Relaxed surfaces of AlInPd4 (Pmn21)

Miller indices refer to the conventional cell with roughly a = 4.1 Å, b = 5.5 Å, c = 8.0 Å. A slab's termination, or an adsorbate's site, needn't be the most stable one. Unless it was free, the lattice is the bulk crystal's, which may come from another functional.

A (120) slab with O added as an adsorbate (8 Al, 8 In, 1 O and 32 Pd atoms), relaxed in r2SCAN with the first 24 atoms held:
49
Lattice="8.079 0 0 0 9.9612 0 0 0 21.9873" pbc="T T F"
In 4.863 6.407 5.809
Pd 5.794 3.908 6.069
Pd 6.328 9.05 6.074
Pd 4.642 1.413 6.197
Al 7.275 1.425 6.225
Pd 7.508 6.19 6.314
In 0.876 8.473 6.37
Pd 1.818 1.084 6.547
Pd 3.518 8.596 6.502
Al 3.116 3.495 6.627
Pd 0.487 3.599 6.551
Pd 2.282 5.98 6.622
Pd 6.28 2.47 8.298
Pd 4.558 4.88 8.329
Pd 5.839 7.351 8.265
Al 7.233 4.877 8.381
In 4.881 9.864 8.365
Pd 7.55 9.668 8.525
Pd 3.464 2.138 8.737
Al 3.2 7.042 8.788
Pd 0.56 7.067 8.838
In 0.81 1.987 8.863
Pd 1.813 4.514 8.851
Pd 2.256 9.448 8.955
Pd 6.26 5.885 10.535
Pd 5.862 0.88 10.616
Pd 7.509 3.248 10.741
In 4.843 3.425 10.663
Pd 4.597 8.281 10.655
Al 7.227 8.293 10.686
Pd 3.47 5.718 10.907
Pd 0.506 0.487 11.128
Al 3.178 0.509 11.112
In 0.82 5.481 11.145
Pd 2.274 2.948 11.237
Pd 1.795 8.005 11.201
Al 7.219 1.838 12.841
Pd 4.545 1.73 12.907
Pd 7.46 6.767 12.949
Pd 6.291 9.353 12.852
Pd 6.059 4.133 12.964
In 4.833 6.794 13.147
Pd 3.453 9.118 13.177
Pd 0.681 3.943 13.32
Pd 1.784 1.422 13.414
Pd 2.129 6.423 13.416
Al 3.145 3.759 13.54
In 0.792 8.909 13.673
O 4.236 4.954 14.147

A (120) slab with O added as an adsorbate (8 Al, 8 In, 1 O and 32 Pd atoms), relaxed in r2SCAN with the first 24 atoms held:
49
Lattice="8.079 0 0 0 9.9612 0 0 0 21.9873" pbc="T T F"
In 4.863 6.407 5.809
Pd 5.794 3.908 6.069
Pd 6.328 9.05 6.074
Pd 4.642 1.413 6.197
Al 7.275 1.425 6.225
Pd 7.508 6.19 6.314
In 0.876 8.473 6.37
Pd 1.818 1.084 6.547
Pd 3.518 8.596 6.502
Al 3.116 3.495 6.627
Pd 0.487 3.599 6.551
Pd 2.282 5.98 6.622
Pd 6.28 2.47 8.298
Pd 4.558 4.88 8.329
Pd 5.839 7.351 8.265
Al 7.233 4.877 8.381
In 4.881 9.864 8.365
Pd 7.55 9.668 8.525
Pd 3.464 2.138 8.737
Al 3.2 7.042 8.788
Pd 0.56 7.067 8.838
In 0.81 1.987 8.863
Pd 1.813 4.514 8.851
Pd 2.256 9.448 8.955
Pd 6.305 5.898 10.518
Pd 5.872 0.872 10.61
In 4.841 3.397 10.626
Pd 4.595 8.287 10.646
Pd 7.51 3.266 10.749
Al 7.233 8.306 10.692
Pd 3.514 5.684 10.964
Pd 0.511 0.512 11.133
Al 3.172 0.522 11.106
In 0.865 5.474 11.171
Pd 1.799 8.001 11.205
Pd 2.262 2.956 11.251
Al 7.176 1.889 12.845
Pd 4.568 1.713 12.923
Pd 5.836 4.3 12.915
Pd 7.472 6.779 12.937
Pd 6.314 9.375 12.856
In 4.844 6.859 13.104
Pd 3.455 9.154 13.163
Pd 0.492 3.932 13.34
Pd 1.739 1.433 13.408
Al 3.398 3.801 13.474
Pd 2.188 6.482 13.471
In 0.811 8.914 13.673
O 2.224 4.565 14.466

A (120) slab (8 Al, 8 In and 32 Pd atoms), relaxed in r2SCAN with the first 24 atoms held:
48
Lattice="8.079 0 0 0 9.9612 0 0 0 21.9873" pbc="T T F"
In 4.863 6.407 5.809
Pd 5.794 3.908 6.069
Pd 6.328 9.05 6.074
Pd 4.642 1.413 6.197
Al 7.275 1.425 6.225
Pd 7.508 6.19 6.314
In 0.876 8.473 6.37
Pd 1.818 1.084 6.547
Pd 3.518 8.596 6.502
Al 3.116 3.495 6.627
Pd 0.487 3.599 6.551
Pd 2.282 5.98 6.622
Pd 6.28 2.47 8.298
Pd 4.558 4.88 8.329
Pd 5.839 7.351 8.265
Al 7.233 4.877 8.381
In 4.881 9.864 8.365
Pd 7.55 9.668 8.525
Pd 3.464 2.138 8.737
Al 3.2 7.042 8.788
Pd 0.56 7.067 8.838
In 0.81 1.987 8.863
Pd 1.813 4.514 8.851
Pd 2.256 9.448 8.955
Pd 6.299 5.909 10.534
Pd 5.852 0.884 10.634
In 4.845 3.408 10.626
Pd 4.6 8.291 10.649
Pd 7.501 3.26 10.749
Al 7.242 8.315 10.701
Pd 3.515 5.69 10.962
Al 3.194 0.517 11.109
In 0.845 5.492 11.124
Pd 0.514 0.514 11.159
Pd 2.235 2.923 11.189
Pd 1.803 8.006 11.225
Pd 4.53 1.802 12.935
Al 7.169 1.901 12.859
Pd 5.864 4.317 12.938
Pd 6.324 9.381 12.863
Pd 7.56 6.766 12.982
In 4.915 6.887 13.114
Pd 3.473 9.171 13.179
Pd 0.607 3.99 13.298
Al 3.237 3.978 13.254
Pd 1.761 1.491 13.421
Pd 2.286 6.314 13.418
In 0.828 8.951 13.683

A (120) slab with CO added as an adsorbate (8 Al, 1 C, 8 In, 1 O and 32 Pd atoms), relaxed in r2SCAN with the first 24 atoms held:
50
Lattice="8.079 0 0 0 9.9612 0 0 0 21.9873" pbc="T T F"
In 4.863 6.407 5.809
Pd 5.794 3.908 6.069
Pd 6.328 9.05 6.074
Pd 4.642 1.413 6.197
Al 7.275 1.425 6.225
Pd 7.508 6.19 6.314
In 0.876 8.473 6.37
Pd 1.818 1.084 6.547
Pd 3.518 8.596 6.502
Al 3.116 3.495 6.627
Pd 0.487 3.599 6.551
Pd 2.282 5.98 6.622
Pd 6.28 2.47 8.298
Pd 4.558 4.88 8.329
Pd 5.839 7.351 8.265
Al 7.233 4.877 8.381
In 4.881 9.864 8.365
Pd 7.55 9.668 8.525
Pd 3.464 2.138 8.737
Al 3.2 7.042 8.788
Pd 0.56 7.067 8.838
In 0.81 1.987 8.863
Pd 1.813 4.514 8.851
Pd 2.256 9.448 8.955
Pd 5.852 0.868 10.64
In 4.857 3.404 10.619
Pd 6.301 5.926 10.572
Pd 4.577 8.277 10.64
Al 7.22 8.327 10.649
Pd 7.511 3.251 10.77
Pd 3.489 5.667 10.978
Pd 0.518 0.503 11.144
Al 3.19 0.501 11.106
In 0.815 5.501 11.131
Pd 2.235 2.921 11.176
Pd 1.79 7.986 11.214
Pd 6.326 9.276 12.828
Pd 4.525 1.721 12.941
Al 7.144 1.845 12.852
Pd 5.843 4.238 12.957
In 4.893 6.845 13.088
Al 3.284 3.91 13.224
Pd 7.552 6.611 13.218
Pd 3.445 9.123 13.171
Pd 1.756 1.468 13.401
Pd 0.623 3.972 13.36
Pd 2.238 6.252 13.495
In 0.799 8.937 13.64
C 0.554 5.556 14.708
O 0.446 5.589 15.87

A (120) slab with CO added as an adsorbate (8 Al, 1 C, 8 In, 1 O and 32 Pd atoms), relaxed in r2SCAN with the first 24 atoms held:
50
Lattice="8.079 0 0 0 9.9612 0 0 0 21.9873" pbc="T T F"
In 4.863 6.407 5.809
Pd 5.794 3.908 6.069
Pd 6.328 9.05 6.074
Pd 4.642 1.413 6.197
Al 7.275 1.425 6.225
Pd 7.508 6.19 6.314
In 0.876 8.473 6.37
Pd 1.818 1.084 6.547
Pd 3.518 8.596 6.502
Al 3.116 3.495 6.627
Pd 0.487 3.599 6.551
Pd 2.282 5.98 6.622
Pd 6.28 2.47 8.298
Pd 4.558 4.88 8.329
Pd 5.839 7.351 8.265
Al 7.233 4.877 8.381
In 4.881 9.864 8.365
Pd 7.55 9.668 8.525
Pd 3.464 2.138 8.737
Al 3.2 7.042 8.788
Pd 0.56 7.067 8.838
In 0.81 1.987 8.863
Pd 1.813 4.514 8.851
Pd 2.256 9.448 8.955
Pd 6.31 5.912 10.535
In 4.851 3.412 10.619
Pd 5.842 0.896 10.653
Pd 7.51 3.257 10.742
Pd 4.609 8.294 10.664
Al 7.252 8.312 10.69
Pd 3.518 5.687 10.955
Al 3.215 0.513 11.088
In 0.85 5.488 11.123
Pd 0.532 0.516 11.188
Pd 2.246 2.905 11.186
Pd 1.831 8.002 11.207
Pd 6.352 9.321 12.84
Al 7.201 1.892 12.852
Pd 5.873 4.273 12.934
Pd 7.56 6.668 13.027
Pd 4.598 1.75 13.053
In 4.923 6.848 13.114
Al 3.263 3.989 13.227
Pd 3.487 9.154 13.228
Pd 0.639 3.947 13.286
Pd 2.286 6.307 13.415
Pd 1.873 1.447 13.493
In 0.804 8.885 13.627
C 3.567 0.76 14.624
O 3.72 0.783 15.782
